Relaxed point defects in Bi2TiO5 (Cmc21)

Each is one defect in a periodic cell, named by the atoms that it adds and removes. Nearby atoms may have rearranged, and its site needn't be the most stable one. Unless it was free, the lattice is the bulk crystal's, which may come from another functional.

P in place of one Ti atom (Bi16O40PTi7, atomic moments summing to 0.9 μB), relaxed in HSE06:
64
Lattice="-7.9694 2.7982 5.562 7.9694 -2.7982 5.562 0 11.193 0" pbc="T T T"
O 0.023 3.013 1.477
O -0.036 8.827 1.484
O -1.269 0.994 2.193
O 1.282 0.978 2.206
O -1.493 6.403 2.181
O 1.485 6.439 2.188
P 0.01 1.779 2.46
Ti -0.015 7.338 2.549
Bi -2.731 4.44 2.875
Bi 2.733 4.453 2.892
Bi -2.725 10.012 2.917
Bi 2.724 10.007 2.899
O 0.006 2.359 3.88
O 3.905 0.188 4.035
O -4.08 2.993 4.026
O 4.081 2.987 4.003
O -3.979 5.782 4.025
O 3.968 5.797 4.039
O -4.056 8.599 4.002
O 4.052 8.613 4.022
O -3.887 11.391 4.055
O -0.03 7.992 4.275
O -1.618 4.793 4.9
O 1.626 4.832 4.946
O 6.48 7.613 4.933
O 6.484 1.959 5.023
O -6.481 7.592 5.004
O -1.51 10.399 5.048
O 1.497 10.357 4.999
O -6.491 13.181 4.951
Ti 0.009 3.951 5.142
Ti -0.013 9.475 5.359
Bi 5.269 -1.613 5.624
Bi -5.273 3.96 5.61
Bi -2.689 6.708 5.632
Bi 2.726 6.718 5.644
Bi 2.643 1.14 5.673
Bi -2.681 1.161 5.684
Bi 5.271 3.923 5.661
Bi -5.273 9.545 5.677
O 3.909 -0.192 6.799
O -4.11 2.65 6.843
O 3.991 2.65 6.816
O 0.028 2.912 6.779
O -3.921 5.397 6.8
O -4.023 8.248 6.817
O 4.147 8.239 6.84
O 3.965 5.443 6.852
O -3.964 11.067 6.852
O -0.021 8.808 7.074
O 1.508 0.714 7.728
O -1.466 6.361 7.702
O 1.499 6.42 7.739
O -1.537 0.784 7.751
Ti 0.006 1.673 8.03
Ti -0.003 7.303 8.116
Bi -2.721 4.423 8.408
Bi 2.703 4.441 8.403
Bi -2.692 10.043 8.401
Bi 2.702 10.018 8.42
O 0.041 2.486 9.717
O -0.024 7.965 9.839
Ti 0.014 3.852 10.896
Ti -0.016 9.478 10.882

In in place of one Ti atom (Bi16InO40Ti7, charge -1), loosely relaxed in r2SCAN:
64
Lattice="-7.9694 2.7982 5.562 7.9694 -2.7982 5.562 0 11.193 0" pbc="T T T"
O 0.022 8.866 1.537
O -0.009 3.474 1.574
O 1.744 0.824 2.135
O -1.766 0.826 2.174
O -1.504 6.435 2.158
O 1.504 6.411 2.192
In -0.005 1.67 2.62
Ti 0.005 7.322 2.557
Bi -2.663 4.431 2.809
Bi 2.672 4.42 2.791
Bi -2.723 10.049 2.766
Bi 2.718 10.058 2.777
O 3.967 0.147 4.007
O -3.98 2.924 4.002
O 4.01 2.948 4.004
O 3.936 5.734 3.984
O -3.91 5.765 3.977
O -4.05 8.538 4.012
O 4.021 8.51 4.024
O -3.99 11.307 4.018
O 0.017 7.912 4.313
O -0.042 2.293 4.574
O 6.452 1.992 4.919
O 1.505 4.734 4.945
O -6.471 7.579 4.919
O -1.49 10.352 4.895
O 1.486 10.393 4.89
O -1.507 4.79 4.962
O 6.483 7.561 4.974
O -6.452 13.16 4.956
Ti 0.008 9.465 5.315
Ti -0.011 3.884 5.434
Bi 5.263 -1.637 5.631
Bi -2.687 1.16 5.557
Bi 2.709 1.176 5.575
Bi -5.257 3.961 5.625
Bi 5.254 3.962 5.572
Bi 2.687 6.744 5.554
Bi -2.705 6.768 5.575
Bi -5.258 9.562 5.572
O 3.921 -0.16 6.772
O -3.961 2.625 6.759
O 4.053 2.617 6.769
O 3.912 5.421 6.764
O -3.935 5.452 6.772
O -4.043 8.232 6.784
O 3.95 8.224 6.771
O -3.908 11.012 6.769
O 0.012 8.863 7.072
O -0.016 3.367 7.236
O -1.49 0.849 7.735
O 1.51 0.878 7.75
O -1.509 6.439 7.724
O 1.481 6.393 7.712
Ti 0.002 7.326 8.106
Ti -0.001 1.761 8.171
Bi -2.7 4.434 8.378
Bi 2.689 4.423 8.378
Bi -2.711 10.035 8.378
Bi 2.718 10.038 8.381
O 0.019 7.928 9.862
O -0.004 2.292 9.958
Ti -0.009 3.888 10.93
Ti 0.016 9.456 10.901

In in place of one Ti atom (Bi16InO40Ti7, charge +1), loosely relaxed in r2SCAN:
64
Lattice="-7.9694 2.7982 5.562 7.9694 -2.7982 5.562 0 11.193 0" pbc="T T T"
O 0.044 8.838 1.474
O 0.106 3.241 1.689
O 1.189 2.208 1.91
O -1.661 0.589 2.201
O -1.512 6.434 2.218
O 1.487 6.392 2.231
Ti 0.013 7.341 2.557
Bi 2.913 9.878 2.718
Bi 2.709 4.394 2.815
Bi -2.827 9.897 2.777
Bi -2.526 4.446 2.898
In 0.018 1.013 3.188
O 3.94 0.189 3.944
O -3.95 2.92 3.986
O -3.907 5.666 4.042
O 3.995 5.731 4.023
O -4.141 8.454 4.027
O 4.038 8.551 3.999
O -4.044 11.224 4.021
O 4.056 2.931 4.061
O 0.031 8.008 4.287
O 1.05 10.788 4.391
O -0.408 2.303 4.693
O 1.561 4.562 4.949
O 6.453 7.508 4.891
O -1.432 4.926 4.986
O -6.463 7.464 4.963
O -6.465 13.258 4.976
O 6.503 1.888 5.07
O -1.669 10.227 5.105
Ti -0.043 9.55 5.264
Bi -5.119 4.103 5.428
Ti -0.03 3.885 5.48
Bi -2.753 1.137 5.573
Bi 2.846 1.242 5.631
Bi 5.313 3.946 5.618
Bi 2.673 6.641 5.581
Bi -2.671 6.85 5.604
Bi -5.31 9.523 5.582
Bi 5.344 -1.734 5.708
O 3.875 -0.292 6.722
O 3.985 8.1 6.74
O 4.154 2.547 6.81
O -3.996 2.743 6.792
O 3.901 5.322 6.788
O -3.88 5.482 6.789
O -4.007 8.308 6.812
O -4.058 11.101 6.869
O 0.318 8.911 6.97
O -0.006 3.391 7.285
O -1.523 0.864 7.667
O 1.508 0.851 7.724
O 1.47 6.276 7.686
O -1.494 6.619 7.693
Ti 0.087 7.381 8.031
Ti -0.016 1.731 8.13
Bi 2.63 4.344 8.386
Bi -2.69 4.428 8.382
Bi -2.727 9.965 8.351
Bi 2.671 10.029 8.41
O 0.163 7.99 9.775
O -0.004 2.221 9.933
Ti 0.037 9.481 10.856
Ti 0.023 3.755 10.958

In in place of one Ti atom (Bi16InO40Ti7, atomic moments summing to 0.9 μB), loosely relaxed in r2SCAN:
64
Lattice="-7.9694 2.7982 5.562 7.9694 -2.7982 5.562 0 11.193 0" pbc="T T T"
O 0.013 8.877 1.519
O -0.095 3.468 1.571
O -1.669 0.697 1.978
O 1.82 0.91 2.218
O 1.492 6.396 2.17
O -1.516 6.456 2.175
Ti 0.01 7.334 2.545
In 0.001 1.668 2.601
Bi 2.689 4.39 2.794
Bi -2.612 4.463 2.842
Bi -2.784 9.998 2.776
Bi 2.727 10.106 2.786
O 4.019 2.939 4.019
O -3.982 2.956 4.015
O 3.918 5.733 3.993
O -3.892 5.781 4.004
O -4.069 8.545 4.012
O 4.044 8.536 3.99
O -3.982 11.34 3.99
O 4.048 0.1 4.065
O 0.054 7.926 4.295
O -0.196 2.292 4.541
O -1.492 10.352 4.839
O 6.498 2.059 4.894
O 6.452 7.612 4.944
O 1.491 10.415 4.876
O 1.531 4.641 4.963
O -1.468 4.861 4.97
O -6.436 7.504 4.955
O -6.471 13.225 4.985
Ti 0.015 9.481 5.29
Ti -0.032 3.861 5.432
Bi 5.191 -1.709 5.618
Bi -2.675 1.154 5.572
Bi 2.757 1.18 5.585
Bi -5.211 4.011 5.637
Bi 5.263 3.97 5.585
Bi 2.626 6.675 5.585
Bi -2.679 6.803 5.583
Bi -5.291 9.546 5.61
O 3.951 -0.208 6.778
O -3.946 2.645 6.771
O 4.091 2.588 6.775
O 3.896 5.398 6.795
O -3.894 5.476 6.779
O -4.034 8.247 6.804
O 3.912 8.181 6.757
O -3.929 11.002 6.768
O 0.009 8.857 7.041
O -0.073 3.342 7.232
O -1.464 0.781 7.682
O 1.459 6.365 7.72
O 1.538 0.923 7.764
O -1.523 6.471 7.756
Ti 0.006 7.346 8.108
Ti -0.022 1.738 8.168
Bi -2.72 9.981 8.331
Bi 2.676 4.384 8.41
Bi -2.645 4.468 8.386
Bi 2.696 10.067 8.427
O 0.043 8.001 9.846
O -0.13 2.276 9.959
Ti -0.026 3.875 10.929
Ti -0.001 9.511 10.902
